Relaxed crystal structures

PdGe (P4/nmm), relaxed in PBEsol:
{"group": "P4/nmm", "origin": 2, "cell": {"a": 3.458, "c": 5.138}, "sites": [["Pd", "2c", 0.25, 0.25, 0.1596], ["Ge", "2c", 0.25, 0.25, 0.6649]]}
